Relaxed structures: amorphous SiO2/HfO2 with an oxide layer of 75% Sn and 25% B

Each slab has the added oxide between SiO2 below and HfO2 above. Learned potentials melted, quenched and relaxed it. DFT then relaxed only its middle, for up to 12 steps.

A slab (B2Hf24O111Si24Sn6), relaxed in r2SCAN:
167
Lattice="10.5 0 0 0 10.5 0 0 0 29" pbc="T T F"
O 3.78 10.468 5.097
O 1.109 0.936 5.176
O 9.047 0.356 5.387
O 6.567 9.819 5.356
O 8.426 7.992 5.514
Si 2.573 0.771 5.857
Si 8.095 9.594 5.888
Si 10.237 1.318 6.011
O 10.096 2.97 6.021
O 6.473 6.124 6.013
Si 5.128 10.182 6.021
O 3.135 2.263 6.195
O 8.878 5.301 6.26
Si 7.968 6.648 6.37
O 5.051 3.951 6.541
O 5.435 1.147 6.703
O 4.681 8.892 6.907
Si 4.541 2.48 6.991
Si 9.962 4.317 6.983
Si 5.628 5.337 7.164
O 0.673 5.413 7.263
O 2.347 10.496 7.292
O 8.275 9.634 7.501
O 10.433 0.871 7.566
O 2.32 7.533 7.681
O 4.578 6.407 7.771
O 7.896 7.128 7.939
Si 3.906 7.888 7.92
O 10.276 7.886 8.144
Si 0.96 6.769 8.157
Si 1.273 0.52 8.397
O 9.624 3.639 8.43
O 6.603 4.826 8.362
Si 8.754 8.41 8.453
O 4.354 2.448 8.598
O 1.836 1.896 9.083
O 4.102 8.123 9.465
Si 3.12 2.715 9.625
O 1.174 6.385 9.714
O 1.112 10.019 9.664
O 2.686 4.26 9.779
O 8.543 8.932 9.946
Si 9.459 3.608 10.029
Si 6.752 5.104 9.954
O 6.691 6.696 10.26
O 4.502 10.434 10.276
O 6.42 1.792 10.441
O 8.17 4.508 10.437
O 9.28 2.121 10.589
Si 1.564 5.102 10.597
O 0.235 4.208 10.807
Si 4.145 8.961 10.8
Si 5.033 1.24 11.05
O 3.764 2.233 11.035
O 5.655 4.498 11.054
Si 1.279 9.659 11.259
O 2.697 8.898 11.513
Si 8.941 9.008 11.524
Si 6.573 7.372 11.719
O 5.338 8.4 11.735
O 0.024 8.703 11.655
Sn 7.833 1.617 11.781
O 2.031 5.515 12.087
O 1.253 0.429 12.244
O 7.995 7.899 12.233
O 8.546 10.39 12.222
B 5.655 4.875 12.369
O 5.531 0.763 12.534
O 6.211 6.139 12.738
O 2.089 2.7 13.118
O 7.573 2.735 13.352
O 5.301 4.225 13.492
Si 1.857 1.173 13.562
Sn 1.636 4.462 13.68
O 3.33 0.578 13.87
Si 4.917 0.399 14.025
O 5.271 9.371 14.398
O 0.886 0.982 14.849
O 0.088 3.77 14.778
Sn 6.359 5.368 14.85
O 8.243 5.939 14.846
Si 7.143 2.263 14.867
O 0.837 6.29 14.871
O 5.761 1.419 14.961
O 2.932 5.246 14.964
B 2.171 6.319 15.332
O 8.401 1.425 15.425
O 6.889 3.618 15.81
Sn 9.805 5.358 15.842
O 5.575 6.856 15.758
Sn 4.442 8.469 15.932
Sn 10.22 2.059 16.029
O 2.648 7.371 16.043
O 3.562 10.185 16.455
O 9.433 3.725 17.006
O 1.32 2.074 17.515
O 9.426 6.215 17.605
O 9.414 1.294 17.782
O 1.34 5.339 17.761
O 6.652 8.956 17.831
O 4.263 8.132 17.88
Hf 2.578 0.329 17.985
O 6.721 1.794 17.951
O 3.831 2.058 17.999
Hf 7.603 3.596 18.032
O 3.862 5.297 17.999
O 6.819 5.444 17.95
O 1.643 8.929 18.104
O 9.161 8.926 18.078
Hf 7.825 0.066 18.335
Hf 2.587 3.698 18.319
Hf 2.531 7.051 18.256
Hf 7.794 7.28 18.296
Hf 10.387 5.422 19.347
Hf 10.422 1.918 19.438
Hf 5.207 1.85 19.454
Hf 5.223 5.424 19.47
Hf 5.211 8.868 19.478
Hf 0.098 8.971 19.459
O 1.081 0.32 19.589
O 6.227 3.629 19.607
O 3.79 0.035 19.68
O 1.042 3.645 19.654
O 8.946 3.656 19.671
O 1.01 7.077 19.676
O 6.326 7.175 19.745
O 6.335 0.101 19.767
O 8.961 7.013 19.923
O 9.027 0.194 19.97
O 3.742 3.648 19.973
O 3.727 7.086 19.968
O 4.89 1.874 21.565
O 10.137 1.873 21.559
O 4.889 5.375 21.565
O 10.14 5.37 21.557
O 4.892 8.87 21.563
O 10.139 8.871 21.559
O 2.364 1.876 21.761
O 7.61 1.875 21.753
O 2.362 5.377 21.759
O 7.612 5.377 21.752
O 2.362 8.878 21.761
O 7.614 8.874 21.753
Hf 8.727 0.126 22.041
Hf 3.478 3.628 22.05
Hf 8.726 3.625 22.039
Hf 8.728 7.125 22.04
Hf 3.478 0.126 22.052
Hf 3.476 7.128 22.051
Hf 0.891 1.875 23.145
Hf 6.144 1.873 23.147
Hf 0.89 5.373 23.145
Hf 6.145 5.375 23.146
Hf 0.889 8.874 23.147
Hf 6.146 8.872 23.147
O 4.852 0.124 23.522
O 10.098 0.125 23.514
O 4.851 3.628 23.522
O 10.097 3.626 23.513
O 4.85 7.13 23.521
O 10.097 7.125 23.514
O 2.038 0.126 23.576
O 7.293 0.124 23.568
O 2.038 3.626 23.573
O 7.291 3.626 23.565
O 2.036 7.126 23.574
O 7.293 7.124 23.57

A slab (B2Hf24O111Si24Sn6), relaxed in r2SCAN:
167
Lattice="10.5 0 0 0 10.5 0 0 0 29" pbc="T T F"
O 0.8 4.905 5.139
O 2.121 7.28 5.123
O 3.674 9.359 5.428
O 4.831 1.484 5.532
O 0.813 2.128 5.484
O 10.127 7.461 5.494
O 3.021 3.514 5.599
Si 0.868 6.426 5.706
O 6.137 9.443 5.763
Si 1.425 3.586 5.887
O 0.05 10.174 5.897
Si 4.831 10.38 6.006
Si 3.241 7.932 6.094
Si 4.372 2.923 6.288
O 5.405 4.219 6.272
O 4.287 6.705 6.279
Si 9.913 8.779 6.447
O 6.742 6.724 6.515
Si 0.687 0.964 6.634
O 8.355 8.876 6.677
Si 6.857 8.357 6.759
Si 5.452 5.758 6.886
O 1.055 6.288 7.325
O 2.126 0.716 7.377
O 1.073 3.748 7.462
O 2.691 8.242 7.612
O 4.603 10.493 7.599
O 4.023 2.496 7.831
O 10.264 1.556 7.858
O 0.096 8.623 7.91
Si 3.498 0.993 8.229
Si 1.317 7.613 8.215
O 6.269 8.581 8.245
O 5.309 5.519 8.492
Si 0.381 2.865 8.617
O 9.861 3.794 9.483
O 1.339 2.2 9.709
O 3.434 0.777 9.814
O 1.609 7.283 9.763
Si 6.595 8.891 9.813
O 3.283 4.189 9.924
Si 4.633 5.076 9.868
O 6.994 10.414 10.194
O 8.611 1.804 10.328
O 7.772 7.9 10.345
Si 2.227 1.352 10.713
O 5.735 4.211 10.659
O 4.177 6.4 10.694
O 5.371 8.595 10.82
Si 9.19 3.23 10.862
O 10.007 7.068 11.108
Si 8.155 0.501 11.175
O 1.225 5.037 11.208
Si 1.054 6.669 11.163
Si 2.577 4.168 11.397
O 9.197 9.739 11.419
O 8.121 4.269 11.547
Si 8.879 8.13 11.519
O 1.704 0.245 11.729
Si 5.072 7.288 11.703
O 2.623 2.543 11.816
Si 6.599 4.702 11.932
O 10.204 2.817 12.068
O 6.334 6.319 12.099
O 3.365 4.807 12.635
O 1.676 7.207 12.557
O 7.846 1.092 12.67
O 8.572 7.731 13.084
O 4.361 7.813 13.065
O 6.081 4.023 13.303
Sn 2.203 0.985 13.514
Sn 9.251 2.095 13.667
O 3.862 10.479 13.675
O 0.307 0.778 14.08
Sn 4.309 4.121 14.219
Si 4.296 9.008 14.217
O 9.467 3.917 14.483
Hf 2.081 6.933 14.46
O 2.826 2.607 14.573
Hf 9.301 7.282 14.842
O 5.744 9.147 14.899
O 0.3 5.793 14.992
O 0.403 8.408 15.006
B 0.013 4.405 15.194
O 3.311 5.525 15.202
O 3.104 8.454 15.158
O 8.752 1.234 15.421
O 5.306 3.267 15.708
O 8.491 8.987 15.756
Hf 10.169 10.245 15.845
O 0.718 3.713 16.123
B 5.199 2.071 16.279
Sn 6.704 8.233 16.332
O 1.498 0.661 16.357
O 8.074 6.557 16.384
Sn 2.269 2.631 16.582
O 6.235 1.271 16.655
O 5.292 6.95 16.742
O 4.02 1.554 16.845
Hf 8.194 1.899 17.284
O 8.724 3.717 17.439
O 9.757 0.808 17.737
O 3.292 4.071 17.783
O 0.104 9.022 17.898
Hf 4.516 5.777 18.031
O 6.322 9.39 17.97
O 6.305 4.798 18.183
Sn 8.312 5.468 18.204
Hf 1.192 0.22 18.394
Hf 5.043 0.525 18.395
O 2.573 6.664 18.396
O 3.146 9.887 18.356
O 10.264 6.246 18.536
O 1.765 2.147 18.606
O 6.997 1.718 18.964
O 8.031 7.263 19.148
Si 1.238 6.115 19.194
O 4.824 7.293 19.49
O 4.571 2.053 19.612
Hf 9.866 8.327 19.619
Hf 3 3.315 19.693
Hf 6.373 3.448 19.741
Hf 3.086 8.401 19.715
Hf 6.55 8.483 19.782
O 1.487 4.753 20.03
O 4.601 4.615 20.11
O 8.028 4.583 20.107
O 1.198 7.388 20.224
O 8.281 9.565 20.175
O 4.871 9.801 20.169
O 1.175 9.879 20.195
O 2.97 3.39 21.808
O 6.468 3.391 21.809
O 9.969 3.386 21.811
O 2.97 8.638 21.823
O 6.468 8.639 21.824
O 9.969 8.635 21.822
O 2.97 0.664 22.011
O 6.473 0.664 22.013
O 9.97 0.658 22.016
O 2.969 5.916 22.008
O 6.475 5.916 22.013
O 9.972 5.914 22.009
Hf 1.22 4.801 22.293
Hf 4.721 4.804 22.293
Hf 8.223 4.802 22.297
Hf 1.222 10.049 22.307
Hf 8.219 10.049 22.309
Hf 4.72 10.051 22.307
Hf 2.971 2.14 23.393
Hf 6.471 2.139 23.394
Hf 9.971 2.135 23.395
Hf 2.971 7.383 23.403
Hf 6.473 7.385 23.404
Hf 9.972 7.382 23.403
O 1.221 0.992 23.825
O 4.721 0.993 23.824
O 8.221 0.99 23.829
O 1.223 3.43 23.764
O 4.717 3.432 23.764
O 8.217 3.428 23.766
O 1.22 6.236 23.824
O 4.721 6.237 23.823
O 8.226 6.235 23.827
O 1.221 8.677 23.779
O 4.719 8.677 23.779
O 8.216 8.676 23.78

A slab (B2Hf24O111Si24Sn6), relaxed in r2SCAN:
167
Lattice="10.5 0 0 0 10.5 0 0 0 29" pbc="T T F"
O 8.537 1.519 5.165
O 7.627 9.33 5.202
O 7.318 6.586 5.267
O 8.149 4.062 5.44
O 9.685 7.836 5.398
O 0.241 3.421 5.508
O 1.026 5.926 5.672
Si 9.214 2.897 5.825
O 5.529 4.662 5.812
Si 8.112 7.9 5.832
Si 7.677 0.293 5.896
Si 7.079 5.138 6.002
O 2.837 4.144 6.06
O 6.146 0.677 6.33
Si 1.261 4.443 6.309
Si 0.442 7.311 6.25
O 1.574 8.473 6.516
Si 4.309 4.074 6.738
O 4.557 2.524 7.05
O 8.451 0.153 7.314
O 9.367 2.627 7.422
O 7.882 7.853 7.453
Si 5.653 1.527 7.649
O 7.405 5.312 7.594
O 10.353 6.924 7.701
O 3.285 7.091 7.814
O 0.984 4.418 7.929
Si 2.449 8.462 7.9
Si 8.473 1.536 8.182
O 4.376 4.827 8.173
O 3.362 9.729 8.248
O 7.002 2.208 8.252
Si 7.291 6.694 8.442
O 5.745 7.101 8.59
Si 4.351 6.326 8.748
O 5.221 0.68 8.95
Si 0.046 7.679 9.183
O 1.501 8.367 9.179
Si 0.682 3.722 9.341
O 1.218 2.197 9.442
O 9.573 8.946 9.43
O 8.994 1.075 9.627
Si 4.109 10.223 9.591
O 8.062 6.773 9.838
O 9.605 3.865 9.859
O 3.893 6.521 10.306
O 1.598 4.584 10.368
Si 9.535 10.256 10.383
O 3.096 0.596 10.485
O 0.144 6.74 10.512
O 4.711 9.023 10.494
Si 1.653 1.249 10.689
O 0.533 0.117 10.911
B 9.137 4.368 11.059
O 7.833 4.758 11.305
Si 4.654 7.589 11.289
Si 0.813 5.554 11.383
Si 7.602 6.385 11.364
O 6.104 6.904 11.514
O 8.582 9.938 11.636
O 1.776 2.152 12.047
O 10.067 4.701 12.016
O 1.743 5.857 12.642
O 8.427 7.022 12.597
O 4.059 7.815 12.769
Sn 9.012 8.823 13.155
O 0.432 8.425 13.335
O 9.997 2.118 13.393
Si 1.092 2.211 13.478
Si 2.137 5.161 14.033
O 8.078 3.22 14.142
O 6.632 9.396 14.067
O 3.703 4.95 14.159
O 1.437 3.632 14.314
Sn 5.019 8.301 14.419
O 1.692 1.121 14.534
B 9.226 2.574 14.467
O 3.979 10.048 14.632
O 6.06 6.393 14.726
O 8.949 10.015 14.717
Sn 7.347 4.835 15.027
O 1.659 6.133 15.243
Sn 0.815 7.902 15.17
Si 2.697 0.1 15.38
Si 7.458 9.951 15.392
O 9.787 2.318 15.735
Hf 4.448 5.433 15.936
O 9.575 7.704 15.921
O 1.839 9.365 16.029
O 5.889 4.155 16.131
O 8.919 4.962 16.113
O 4.123 7.572 16.071
O 7.403 0.855 16.183
Hf 1.343 2.769 16.503
O 7.155 8.831 16.526
O 2.994 1.214 16.572
O 3.01 4.117 16.791
Hf 8.951 1.134 17.421
Hf 8.556 7.919 17.622
O 0.508 1.422 17.798
O 0.416 3.968 17.764
O 7.329 6.239 17.81
O 4.973 9.824 17.979
Hf 8.845 4.786 18.074
O 4.568 6.06 18.082
Hf 3.727 8.1 18.092
O 9.534 9.731 18.097
O 9.873 6.489 18.317
Sn 3.824 0.938 18.44
O 5.088 2.662 18.392
O 8.51 2.782 18.396
O 2.041 7.258 18.464
Hf 3.636 4.19 18.762
O 2.512 9.871 18.878
O 2.558 2.392 19.005
O 7.416 0.775 19.221
Hf 6.181 6.265 19.505
O 7.386 8.119 19.48
Hf 0.587 9.898 19.464
Sn 6.696 2.647 19.613
Hf 0.669 2.917 19.565
O 7.334 4.554 19.639
Hf 6.222 9.718 19.643
Hf 0.803 6.295 19.659
O 2.053 4.668 19.823
O 4.802 7.998 19.928
O 10.026 4.563 20.107
O 4.884 0.852 20.174
O 10.31 1.109 20.173
O 4.905 4.706 20.193
O 10.466 8.145 20.179
O 6.122 2.821 21.741
O 6.12 6.325 21.744
O 6.12 9.831 21.739
O 0.875 2.816 21.762
O 0.873 6.32 21.765
O 0.874 9.823 21.763
O 3.593 2.823 21.945
O 8.847 2.818 21.949
O 3.591 6.324 21.941
O 3.591 9.824 21.943
O 8.847 9.82 21.947
O 8.848 6.321 21.952
Hf 4.71 1.074 22.224
Hf 9.965 1.069 22.244
Hf 4.709 4.574 22.225
Hf 9.962 4.569 22.246
Hf 4.708 8.076 22.222
Hf 9.963 8.072 22.246
Hf 2.129 2.82 23.344
Hf 7.37 2.819 23.33
Hf 2.129 6.322 23.344
Hf 7.37 6.322 23.331
Hf 2.129 9.822 23.345
Hf 7.37 9.823 23.328
O 0.834 1.073 23.721
O 6.078 1.078 23.7
O 0.832 4.571 23.721
O 6.077 4.576 23.698
O 0.833 8.073 23.721
O 6.078 8.081 23.694
O 3.278 1.071 23.761
O 8.52 1.068 23.763
O 3.276 4.573 23.759
O 8.516 4.569 23.762
O 3.278 8.072 23.76
O 8.518 8.072 23.764

A slab (B2Hf24O111Si24Sn6), relaxed in r2SCAN:
167
Lattice="10.5 0 0 0 10.5 0 0 0 29" pbc="T T F"
O 0.289 7.352 5.2
O 8.168 8.371 5.198
O 5.524 9.154 5.329
O 7.539 0.433 5.358
O 8.546 5.795 5.407
O 2.95 8.216 5.404
O 7.878 3.098 5.733
Si 9.219 7.242 5.732
Si 7.068 9.426 5.8
O 3.415 0.221 6.06
O 9.895 1.526 6.127
O 10.325 4.081 6.105
Si 1.636 7.568 6.126
Si 4.06 9.236 6.059
Si 8.265 1.59 6.235
Si 8.732 4.411 6.226
O 1.94 2.366 6.253
Si 0.412 2.685 6.67
O 2.099 6.208 6.899
Si 2.875 1.327 7.104
O 1.203 8.597 7.316
O 9.375 7.399 7.35
O 7.112 9.356 7.432
O 4.313 8.902 7.61
O 4.19 2.051 7.75
O 7.849 1.303 7.814
O 8.316 4.594 7.77
Si 10.303 8.498 8.113
O 9.588 9.929 8.063
O 1.874 0.763 8.294
O 0.317 2.795 8.298
O 5.764 4.244 8.299
O 3.12 4.274 8.324
Si 2.657 5.803 8.373
Si 8.041 10.284 8.399
Si 4.426 3.384 8.652
O 3.954 6.67 8.829
Si 7.224 4.542 8.936
Si 4.086 8.276 9.059
Si 1.005 1.715 9.313
O 1.406 5.867 9.369
O 7.345 5.986 9.684
O 10.444 8.034 9.652
O 2.719 8.744 9.805
O 7.732 9.993 9.95
O 7.551 3.433 10.072
O 5.261 8.78 10.055
O 10.446 0.932 10.258
O 4.358 3.313 10.28
O 2.003 2.347 10.407
Si 0.534 6.711 10.405
O 9.792 5.813 10.905
Si 8.206 6.18 11.048
Si 3.053 3.2 11.264
Si 2.355 8.624 11.395
Si 7.932 9.304 11.418
O 4.848 0.592 11.493
O 8.183 7.717 11.456
Si 5.091 9.489 11.523
O 1.521 7.23 11.601
Si 0.087 0.284 11.747
Si 7.615 3.501 11.696
O 2.182 4.455 11.818
O 1.333 9.781 11.755
O 7.574 5.11 12.121
O 9.183 10.053 12.107
O 9.019 2.907 12.172
O 3.783 8.749 12.175
O 6.362 2.697 12.301
O 6.538 9.402 12.253
Si 5.097 1.744 12.624
O 3.699 2.583 12.61
O 0.539 1.264 12.971
B 1.955 5.045 13.046
O 0.691 4.854 13.645
Sn 10.244 3.005 13.691
O 2.916 5.731 13.693
O 5.283 1.187 14.124
O 2.46 10.076 14.563
O 9.417 1.661 14.97
O 9.041 4.224 14.95
Sn 0.832 0.552 15.134
O 1.401 2.519 15.074
O 5.688 6.204 15.221
O 4.178 8.555 15.249
O 10.343 9.341 15.267
B 3.54 9.748 15.303
O 6.712 3.307 15.428
Hf 3.754 5.501 15.445
Sn 7.383 5.331 15.567
O 8.884 6.759 15.569
Sn 10.451 5.506 15.795
Hf 5.195 1.977 15.904
O 3.92 3.549 15.867
O 1.845 5.106 16.205
O 3.995 0.188 16.298
O 7.049 9.198 16.372
Hf 8.464 2.581 16.517
Sn 8.942 9.298 16.592
Hf 5.435 8.102 16.791
Hf 2.003 3.055 16.985
O 10.381 3.65 16.977
O 3.907 6.593 17.138
O 1.402 0.826 17.194
O 6.697 1.532 17.243
O 9.219 0.747 17.263
O 7.834 4.508 17.376
O 10.354 6.095 17.801
O 6.628 6.773 17.779
O 3.621 1.969 17.942
O 9.816 8.911 18.341
O 4.514 8.961 18.31
Hf 3.256 10.457 18.349
O 3.125 4.302 18.474
Hf 10.41 1 18.926
O 8.806 2.713 18.891
Hf 10.179 4.29 18.928
O 2.011 7.974 18.886
O 1.034 2.772 18.984
Hf 6.861 5.33 18.988
Sn 3.19 6.332 18.971
Hf 6.996 1.51 19.232
O 5.955 3.353 19.227
Hf 0.169 7.422 19.255
Hf 4.045 2.965 19.605
O 1.662 0.195 19.704
O 5.012 0.831 19.67
O 8.558 0.362 19.8
O 1.34 5.588 19.786
O 8.722 5.575 19.778
O 4.946 5.678 19.771
O 3.355 1.731 21.379
O 6.851 1.728 21.378
O 10.354 1.726 21.378
O 3.347 6.98 21.373
O 6.854 6.977 21.375
O 10.356 6.977 21.375
O 10.354 4.448 21.565
O 3.353 4.453 21.569
O 6.854 4.452 21.569
O 3.354 9.705 21.57
O 6.853 9.701 21.567
O 10.354 9.701 21.567
Hf 1.605 0.321 21.861
Hf 5.104 0.322 21.862
Hf 8.604 0.319 21.86
Hf 1.603 5.571 21.858
Hf 5.103 5.569 21.857
Hf 8.605 5.568 21.858
Hf 3.353 2.986 22.962
Hf 6.853 2.984 22.961
Hf 10.354 2.984 22.96
Hf 3.352 8.234 22.958
Hf 6.853 8.234 22.957
Hf 10.354 8.233 22.958
O 1.604 1.694 23.333
O 5.104 1.694 23.334
O 8.603 1.692 23.329
O 1.603 6.942 23.331
O 5.099 6.944 23.325
O 8.605 6.942 23.328
O 1.601 4.135 23.387
O 5.103 4.136 23.387
O 8.605 4.135 23.388
O 1.602 9.385 23.387
O 5.104 9.384 23.387
O 8.603 9.383 23.387

A slab (B2Hf24O111Si24Sn6), relaxed in r2SCAN:
167
Lattice="10.5 0 0 0 10.5 0 0 0 29" pbc="T T F"
O 8.62 4.161 5.086
O 0.747 5.16 5.244
O 5.714 4.137 5.278
O 2.702 7.331 5.371
O 5.277 7.773 5.557
O 3.892 2.138 5.706
O 7.341 6.293 5.695
Si 7.195 4.681 5.756
Si 10.064 4.243 5.905
O 3.81 9.864 5.883
O 3.202 4.806 5.994
Si 2.022 5.938 5.96
Si 4.367 3.67 6.128
Si 3.845 8.242 6.125
O 0.061 2.708 6.254
O 7.486 8.92 6.343
Si 6.628 7.547 6.411
O 9.301 0.423 6.524
Si 3.911 0.792 6.664
Si 8.727 9.537 7.175
O 7.202 4.192 7.294
O 1.394 6.51 7.343
O 9.757 8.275 7.257
Si 9.943 1.676 7.379
O 9.688 4.899 7.357
O 2.667 0.768 7.674
O 5.21 1.019 7.659
O 4.679 3.568 7.718
O 3.847 7.892 7.729
O 6.277 7.185 7.978
Si 0.535 7.675 8.063
Si 8.517 4.153 8.214
O 8.979 2.593 8.33
O 1.433 8.998 8.307
O 0.371 0.977 8.51
Si 5.148 2.332 8.646
O 8.257 10.079 8.625
Si 1.675 0.043 8.711
Si 4.896 7.31 8.836
O 6.698 2.217 9.104
O 4.072 5.946 9.393
O 10.396 7.256 9.482
O 9.071 4.732 9.665
O 4.144 2.249 9.87
O 5 8.27 10.124
O 2.218 0.028 10.22
O 7.014 3.114 10.201
O 1.411 5.238 10.346
Si 8.302 10.14 10.252
Si 3.026 5.568 10.642
Si 10.302 4.967 10.746
O 8.303 8.544 10.69
O 9.705 0.226 10.881
Si 9.659 7.656 10.864
O 7.177 0.551 11.014
Si 4.049 2.696 11.425
O 3.604 4.251 11.428
Si 6.938 2.089 11.535
O 9.539 6.218 11.582
O 3.175 6.906 11.572
Si 4.384 8.024 11.637
Si 2.629 0.131 11.784
O 0.144 8.491 11.825
O 10.222 3.931 11.975
O 3.063 1.646 12.12
O 5.461 2.349 12.129
O 3.724 9.455 12.107
Si 10.349 10.046 12.211
O 5.643 7.44 12.477
O 7.911 2.693 12.637
O 1.284 0.057 12.692
O 7.128 5.603 13.139
Hf 8.725 4.374 13.235
B 5.958 6.331 13.297
O 9.252 10.063 13.413
O 5.032 5.968 14.222
O 10.27 6.846 14.464
Sn 9.276 8.513 14.595
O 9.09 3.443 14.981
O 7.493 7.886 15.067
O 1.713 2.689 15.251
O 5.03 8.739 15.543
O 2.613 8.119 15.589
Sn 7.22 1.965 15.796
Sn 4.214 6.783 15.809
O 2.898 0.683 15.926
B 1.808 1.471 15.851
Si 6.566 8.764 16.048
Hf 0.967 7.034 16.114
O 10.474 9.038 16.058
O 7.136 10.288 16.11
Sn 0.113 3.314 16.312
O 2.666 5.641 16.397
O 0.555 1.219 16.551
O 0.149 5.257 16.619
O 5.268 5.456 16.939
Sn 3.491 9.566 16.916
O 6.555 8.276 17.608
O 8.035 1.517 17.656
O 3.938 7.758 17.803
Sn 0.085 10.19 17.818
O 9.273 3.637 17.921
O 1.698 3.511 18.002
O 0.275 7.348 18.007
Hf 3.451 4.749 18.13
O 5.006 10.438 18.122
O 5.18 3.323 18.209
O 1.876 9.466 18.166
O 8.854 9.396 18.27
Hf 7.032 10.315 18.344
Hf 6.62 5.012 18.411
Hf 0.004 5.251 18.714
O 8.339 6.1 18.651
O 2.148 5.895 19.117
O 10.454 1.229 19.21
O 5.317 6.015 19.443
Hf 5.154 7.977 19.444
Hf 8.679 2.436 19.498
O 3.185 1.126 19.616
Hf 1.653 7.816 19.626
Hf 8.945 7.798 19.627
Hf 4.934 2.018 19.694
Hf 1.667 2.335 19.687
O 6.875 1.184 19.837
O 7.176 3.818 19.974
O 6.979 8.857 20.032
O 3.428 3.649 20.052
O 10.44 3.689 20.137
O 0.05 9.056 20.11
O 3.453 8.704 20.172
O 10.407 6.517 20.264
O 1.703 2.543 21.739
O 5.201 2.549 21.736
O 8.71 2.543 21.738
O 1.706 7.792 21.746
O 5.205 7.797 21.744
O 8.714 7.792 21.747
O 1.704 5.071 21.939
O 5.206 5.075 21.931
O 8.706 5.072 21.936
O 1.702 10.32 21.942
O 5.203 10.322 21.936
O 8.706 10.319 21.94
Hf 3.455 3.961 22.22
Hf 6.955 3.962 22.219
Hf 10.455 3.958 22.224
Hf 3.452 9.209 22.229
Hf 6.953 9.21 22.228
Hf 10.455 9.207 22.233
Hf 1.702 1.298 23.326
Hf 5.202 1.298 23.32
Hf 8.704 1.296 23.325
Hf 1.706 6.544 23.331
Hf 5.207 6.545 23.326
Hf 8.708 6.543 23.33
O 6.951 0.152 23.749
O 3.452 2.593 23.695
O 6.951 2.592 23.69
O 10.453 2.592 23.7
O 3.459 5.398 23.748
O 6.955 5.399 23.747
O 3.454 7.841 23.703
O 6.957 7.841 23.7
O 10.458 7.839 23.709
O 3.453 0.152 23.751
O 10.452 0.15 23.755
O 10.454 5.397 23.752
